Relaxed surfaces of Au3Si3Sn2P6 (I-43m)

Miller indices refer to the conventional cell with roughly a = 10.3 Å. A slab's termination, or an adsorbate's site, needn't be the most stable one. Unless it was free, the lattice is the bulk crystal's, which may come from another functional.

A (110) slab (12 Au, 24 P, 12 Si and 8 Sn atoms), relaxed in r2SCAN with the first 21 atoms held:
56
Lattice="8.952 0 0 -2.984 8.44 0 0 0 27.4192" pbc="T T F"
P 0.771 1.091 11.13
Si 7.46 1.055 11.143
Si -1.492 7.385 11.143
P 6.699 3.187 11.18
P 0.771 7.378 11.18
Au 4.192 3.366 11.491
Au 1.776 5.074 11.491
Sn 4.188 0.813 12.97
Au 1.776 2.512 12.97
Sn -0.63 4.22 12.97
Au 4.192 5.928 12.97
P 6.699 6.287 12.97
P 3.694 8.412 12.97
Au 4.192 3.366 14.449
Au 1.776 5.074 14.449
P 0.771 1.091 14.81
Si 7.46 1.055 14.797
P 6.699 3.187 14.76
Si -1.492 7.385 14.797
P 0.771 7.378 14.76
Sn 4.188 5.923 15.92
P 6.787 3.582 7.188
P 1.115 7.593 7.188
P 3.705 5.239 7.327
Si 4.595 3.226 7.576
Si 1.51 5.407 7.576
Au 7.341 1.396 7.793
Au -1.13 7.387 7.793
Sn 1.209 1.71 8.547
P 3.744 2.132 9.343
P 0.762 4.24 9.343
Si 7.449 4.206 9.261
Si 1.483 8.425 9.261
P 6.577 6.279 9.403
P 3.728 8.293 9.403
Sn 4.077 5.766 9.907
Si 4.477 0.038 16.598
P 3.728 2.161 16.62
Si -1.456 4.234 16.598
P 0.795 4.235 16.62
P 6.681 6.329 16.601
P 3.74 8.409 16.601
Sn 1.25 1.768 17.395
P 3.692 5.221 18.4
P 6.807 3.29 18.513
P 0.833 7.515 18.513
Si 4.547 3.096 18.553
Si 1.403 5.319 18.553
Au 7.828 1.107 18.816
Au -1.566 7.749 18.816
Au 4.888 6.913 19.593
Sn 5.582 0.039 20.273
Au 1.901 2.688 20.262
Sn -1.824 5.275 20.273
P 4.194 2.246 20.548
P 0.72 4.703 20.548

A (110) slab (12 Au, 24 P, 12 Si and 8 Sn atoms), relaxed in r2SCAN:
56
Lattice="8.952 0 0 -2.984 8.44 0 0 0 28.9477" pbc="T T F"
P -2.081 5.97 7.352
P 0.852 3.273 7.695
P 6.11 2.434 7.986
Si -1.271 3.991 8.288
Sn 4.418 6.373 8.254
P 0.889 7.399 8.733
Si -1.306 7.497 8.843
Si 7.405 0.769 8.856
P 0.676 1.392 8.999
Au 2.026 4.979 9.152
Au 4.403 3.233 9.518
Sn 4.143 0.667 10.605
Sn -0.627 4.506 10.767
P -2.24 6.583 10.777
P 6.644 0.032 10.868
Au 1.935 2.482 10.918
Au 4.204 5.969 10.961
Au 1.62 5.165 12.247
Au 4.192 3.429 12.405
P 6.683 3.344 12.529
Si 7.39 1.199 12.63
P 0.699 1.231 12.721
Si -1.557 7.54 12.671
P 0.698 7.502 12.652
Sn 4.08 6.073 13.75
Si 7.385 4.342 14.444
Si 4.401 0.122 14.503
P 6.658 0.114 14.477
P 3.597 2.232 14.482
P 0.69 4.334 14.47
P 6.581 6.452 14.466
Sn 1.096 1.853 15.198
P 3.683 5.451 16.227
Si 4.411 3.32 16.276
P 6.666 3.282 16.296
Si 1.422 5.419 16.318
P 0.715 7.564 16.419
Au -1.776 7.649 16.543
Au 7.588 0.945 16.7
Au 1.22 1.749 17.986
Au 4.919 6.702 18.03
P 0.676 4.252 18.08
Sn 5.341 0.286 18.181
P 3.728 2.363 18.17
Sn 7.127 4.887 18.343
Au -1.565 7.453 19.43
Au 7.994 0.759 19.795
P 3.66 5.612 19.948
Si 4.662 3.277 20.105
Si 1.437 4.989 20.092
P 6.857 3.179 20.215
Sn 1.434 2.153 20.694
Si 1.713 8.211 20.66
P 0.142 6.654 20.962
P 3.836 7.493 21.253
P 3.887 1.75 21.595

A (211) slab (18 Au, 36 P, 18 Si and 12 Sn atoms), relaxed in r2SCAN with the first 32 atoms held:
84
Lattice="8.952 0 0 0 14.6185 0 0 0 27.7484" pbc="T T F"
Au 1.208 7.309 11.365
P 3.715 7.309 11.723
P 3.694 3.63 11.781
P 3.694 10.988 11.781
Au 1.776 0 12.168
P 6.699 1.79 12.843
Si 4.476 5.482 12.822
P 6.739 5.519 12.815
Si 4.476 9.137 12.822
P 6.739 9.099 12.815
P 6.699 12.829 12.843
Au 4.192 1.479 13.022
Au 4.192 13.139 13.022
P 0.771 3.63 13.848
P 0.71 7.309 13.848
P 0.771 10.988 13.848
Sn 8.322 0 13.877
Si 7.46 3.655 13.877
Si 7.46 10.964 13.877
Au 1.776 1.479 14.731
Sn 7.172 7.309 14.69
Au 1.776 13.139 14.731
Si 1.492 5.482 14.932
Si 1.492 9.137 14.932
P 3.755 5.469 14.967
P 3.755 9.149 14.967
Au 4.192 0 15.585
Sn 4.188 2.95 15.58
Sn 4.188 11.668 15.58
P 6.699 0 15.943
P 6.678 3.679 16.001
P 6.678 10.939 16.001
P 1.126 0 7.198
Sn 7.528 2.734 7.279
Sn 7.528 11.885 7.279
P 0.926 3.716 7.43
P 0.926 10.903 7.43
Au 7.793 0 7.793
P 3.996 5.488 8.384
P 3.996 9.131 8.384
Si 1.57 1.865 8.473
Si 1.57 12.753 8.473
P 3.825 1.838 8.611
P 3.825 12.78 8.611
Au 1.608 5.522 8.945
Au 1.608 9.097 8.945
Si 4.501 3.728 9.634
P 6.783 3.722 9.614
Sn 5.337 7.309 9.606
Si 4.501 10.891 9.634
P 6.783 10.897 9.614
P 6.595 0 9.818
Sn 4.071 0 10.396
Au 7.788 5.859 10.431
Au 7.788 8.759 10.431
P 0.796 1.813 10.687
Si 7.498 1.878 10.73
Si 7.498 12.74 10.73
P 0.796 12.805 10.687
Sn 1.183 4.327 11.346
Sn 1.183 10.291 11.346
Au 4.939 7.309 16.135
P 0.783 1.797 17.032
Au 7.374 5.826 16.969
Au 7.374 8.792 16.969
P 0.783 12.821 17.032
Si 7.479 1.852 17.058
P 0.821 5.474 17.121
P 0.821 9.145 17.121
Si 7.479 12.767 17.058
P 3.694 0 18.129
P 3.547 3.648 18.147
P 3.547 10.971 18.147
Si 1.263 3.593 18.361
Au 4.25 5.924 18.381
Au 4.25 8.695 18.381
Si 1.263 11.025 18.361
Si 4.719 1.879 18.731
Sn 1.827 7.309 18.737
Si 4.719 12.739 18.731
Sn 1.09 0 18.955
P 6.828 2.292 19.212
P 6.828 12.327 19.212
Au 7.182 0 19.612

A (100) slab (12 Au, 24 P, 12 Si and 8 Sn atoms), relaxed in r2SCAN with the first 22 atoms held:
56
Lattice="10.3369 0 0 0 10.3369 0 0 0 23.8666" pbc="T T F"
Au 2.092 0 10.222
Au 8.245 0 10.222
Au 0 2.092 10.222
Si 5.168 2.584 10.222
Si 2.584 5.168 10.222
Si 7.753 5.168 10.222
Si 5.168 7.753 10.222
Au 0 8.245 10.222
P 3.832 1.301 11.523
P 1.301 3.832 11.523
P 9.036 6.504 11.523
P 6.504 9.036 11.523
P 6.47 3.867 11.558
P 3.867 6.47 11.558
Au 0 0 12.314
Sn 8.251 2.086 12.308
Sn 2.086 8.251 12.308
Si 5.168 0 12.806
Si 0 5.168 12.806
Sn 3.082 3.082 13.304
Au 5.168 5.168 13.299
Sn 7.255 7.255 13.304
Sn 7.152 3.185 7.197
Sn 3.243 7.094 7.265
Si 0.108 5.007 7.501
Si 5.33 10.229 7.502
Sn 1.305 2.461 7.763
Sn 7.875 9.032 7.764
Au 5.198 5.138 8.004
Au 10.316 0.021 8.334
P 6.495 1.307 8.893
P 3.624 3.623 8.875
P 9.03 3.842 8.893
P 1.284 6.451 8.886
P 6.714 6.713 8.875
P 3.886 9.053 8.886
P 1.318 1.305 13.816
P 9.031 9.019 13.815
P 6.523 1.26 14.204
P 9.077 3.813 14.204
P 1.267 6.507 14.219
P 3.83 9.069 14.219
Au 5.121 3.076 15.234
Au 3.078 5.105 15.247
Au 7.261 5.216 15.234
Au 5.232 7.259 15.247
Si 2.454 0.2 15.371
Si 0.211 2.442 15.366
Si 10.137 7.883 15.371
Si 7.894 10.126 15.366
P 3.424 1.876 16.645
P 8.461 6.913 16.645
P 9.531 0.806 16.691
P 1.877 3.416 16.655
P 6.921 8.46 16.655
P 0.809 9.528 16.695

A (111) slab (24 Au, 48 P, 24 Si and 16 Sn atoms), relaxed in r2SCAN with the first 56 atoms held:
112
Lattice="14.6185 0 0 7.3093 12.66 0 0 0 24.8763" pbc="T T F"
P 5.519 3.187 10.145
P 9.099 3.187 10.145
P 7.309 6.287 10.145
P 10.988 6.344 10.124
P 18.249 6.344 10.124
P 14.619 12.632 10.124
P 12.829 3.158 10.185
P 16.408 3.158 10.185
P 9.149 9.531 10.185
P 20.088 9.531 10.185
P 10.939 12.631 10.185
P 18.298 12.631 10.185
Sn 14.619 5.033 10.618
Au 13.139 7.586 10.622
Au 16.098 7.586 10.622
Sn 11.668 10.143 10.618
Au 14.619 10.148 10.622
Sn 17.569 10.143 10.618
Si 5.482 1.055 10.906
Si 9.137 1.055 10.906
Si 3.655 4.22 10.906
Si 10.964 4.22 10.906
Si 5.482 7.385 10.906
Si 9.137 7.385 10.906
Au 1.479 0.854 11.19
Au 13.139 0.854 11.19
Au 7.309 10.952 11.19
Sn 7.309 4.22 11.768
P 14.619 4.192 13.108
P 12.829 7.407 13.129
P 16.408 7.407 13.129
P 14.619 10.507 13.129
P 10.939 10.564 13.108
P 18.298 10.564 13.108
P 5.469 1.091 13.169
P 9.149 1.091 13.169
P 3.679 4.191 13.169
P 10.939 4.191 13.169
P 5.519 7.378 13.169
P 9.099 7.378 13.169
Sn 2.95 1.703 13.602
Sn 11.668 1.703 13.602
Au 14.619 1.708 13.606
Sn 7.309 9.253 13.602
Au 8.789 11.806 13.606
Au 20.448 11.806 13.606
Si 12.791 5.275 13.89
Si 16.446 5.275 13.89
Si 10.964 8.44 13.89
Si 18.273 8.44 13.89
Si 12.791 11.605 13.89
Si 16.446 11.605 13.89
Au 7.309 2.512 14.174
Au 5.83 5.074 14.174
Au 8.789 5.074 14.174
Sn 14.619 8.44 14.752
P 12.838 5.27 7.025
P 16.399 5.27 7.025
P 10.983 8.483 7.025
P 18.254 8.483 7.025
P 12.764 11.567 7.025
P 16.473 11.567 7.025
P 3.73 2.153 7.111
P 10.889 2.153 7.111
P 7.309 8.353 7.111
P 14.619 2.093 7.176
P 9.122 11.613 7.176
P 20.115 11.613 7.176
Sn 7.309 0.674 7.595
Sn 4.239 5.993 7.595
Sn 10.38 5.993 7.595
Au 5.815 3.357 7.704
Au 8.804 3.357 7.704
Au 7.309 5.946 7.704
Si 3.697 0.001 7.887
Si 10.922 0.001 7.887
Si 1.85 3.201 7.887
Si 12.769 3.201 7.887
Si 5.462 9.458 7.887
Si 9.157 9.458 7.887
Au 14.619 6.555 8.234
Au 12.986 9.383 8.234
Au 16.251 9.383 8.234
Sn 0 0 8.658
P 3.537 2.042 16.141
P 11.082 2.042 16.141
P 14.619 2.141 16.097
P 7.309 8.576 16.141
P 9.163 11.59 16.097
P 20.074 11.59 16.097
P 12.529 5.206 16.158
P 16.708 5.206 16.158
P 10.772 8.247 16.158
P 18.465 8.247 16.158
P 12.862 11.867 16.158
P 16.375 11.867 16.158
Au 5.613 3.241 16.269
Au 9.006 3.241 16.269
Au 7.309 6.179 16.269
Au 14.619 6.151 16.537
Au 12.636 9.585 16.537
Au 16.601 9.585 16.537
Sn 7.309 1.039 16.872
Sn 4.555 5.81 16.872
Sn 10.064 5.81 16.872
Si 12.837 3.13 17.051
Si 16.4 3.13 17.051
Si 9.129 9.552 17.051
Si 20.108 9.552 17.051
Si 10.91 12.638 17.051
Si 18.327 12.638 17.051
Sn 0 0 17.743

A (110) slab (24 Au, 48 P, 24 Si and 16 Sn atoms), relaxed in r2SCAN:
112
Lattice="10.3369 0 0 0 14.6185 0 0 0 28.8985" pbc="T T F"
P 3.99 5.616 7.013
P 3.99 9.003 7.013
Sn 3.291 3.116 7.362
Sn 3.291 11.502 7.362
Au 2.353 7.309 7.607
Au 8.487 7.309 8.082
P 6.756 3.819 8.603
P 6.756 10.799 8.603
Si 10.112 1.82 8.707
Si 10.112 12.799 8.707
Au 0.354 5.89 8.811
Au 0.354 8.728 8.811
P 1.232 3.637 8.936
Si 5.179 5.44 8.887
Si 5.179 9.179 8.887
P 1.232 10.981 8.936
P 1.135 0 8.952
P 6.403 7.309 9.09
Au 5.214 2.108 9.167
Au 5.214 12.511 9.167
Sn 7.175 0 10.019
Sn 2.285 7.309 10.403
P 8.999 1.802 10.709
Si 7.712 3.653 10.662
Si 7.712 10.965 10.662
P 8.999 12.816 10.709
Si 2.511 3.707 10.796
P 9.015 5.51 10.799
P 9.015 9.109 10.799
Si 2.511 10.911 10.796
P 3.644 1.748 10.884
P 3.981 5.424 10.868
P 3.981 9.195 10.868
P 3.644 12.871 10.884
Sn 1.779 0 11.43
Sn 7.235 7.309 11.531
P 6.434 0 12.531
Si 5.102 1.817 12.61
P 6.446 3.638 12.58
P 6.446 10.981 12.58
Si 5.102 12.801 12.61
P 1.272 3.683 12.688
Si 10.276 5.484 12.654
Si 10.276 9.135 12.654
P 1.272 10.936 12.688
P 1.268 7.309 12.771
Au 10.216 1.583 12.895
Au 10.216 13.035 12.895
Au 5.173 5.796 13.033
Au 5.173 8.823 13.033
Au 2.058 0 14.426
Au 8.201 0 14.365
P 3.78 1.858 14.436
Sn 8.203 2.935 14.383
Sn 8.203 11.684 14.383
P 3.78 12.76 14.436
Sn 3.035 4.374 14.515
P 8.949 5.451 14.463
Au 3.033 7.309 14.534
Au 7.226 7.309 14.473
P 8.949 9.167 14.463
Sn 3.035 10.244 14.515
Au 0.005 1.514 15.866
Au 0.005 13.105 15.866
Au 5.048 5.726 16.003
Au 5.048 8.892 16.003
P 6.436 0 16.127
Si 5.107 1.825 16.244
P 6.44 3.627 16.21
P 6.44 10.992 16.21
Si 5.107 12.793 16.244
P 1.278 3.671 16.319
Si 10.27 5.492 16.288
Si 10.27 9.127 16.288
P 1.278 10.947 16.319
P 1.265 7.309 16.367
Sn 2.067 0 17.367
Sn 6.948 7.309 17.468
P 9.149 1.886 18.03
P 8.813 5.562 18.015
P 8.813 9.057 18.015
P 9.149 12.733 18.03
P 3.847 1.799 18.099
Si 7.68 3.602 18.102
Si 7.68 11.016 18.102
P 3.847 12.819 18.099
Si 2.543 3.656 18.236
P 3.831 5.507 18.19
P 3.831 9.112 18.19
Si 2.543 10.962 18.236
Sn 7.453 0 18.496
Sn 2.007 7.309 18.879
Au 0.046 5.201 19.732
Au 0.046 9.417 19.732
P 1.235 0 19.809
P 6.304 7.309 19.946
Si 0.011 1.87 20.011
P 6.4 3.672 19.962
P 6.4 10.947 19.962
Si 0.011 12.749 20.011
Au 5.523 1.419 20.088
Au 5.523 13.2 20.088
Si 4.944 5.49 20.192
Si 4.944 9.129 20.192
P 1.588 3.49 20.295
P 1.588 11.128 20.295
Au 3.319 0 20.817
Au 7.521 0 21.291
Sn 8.459 4.193 21.537
Sn 8.459 10.425 21.537
P 9.158 1.693 21.886
P 9.158 12.925 21.886
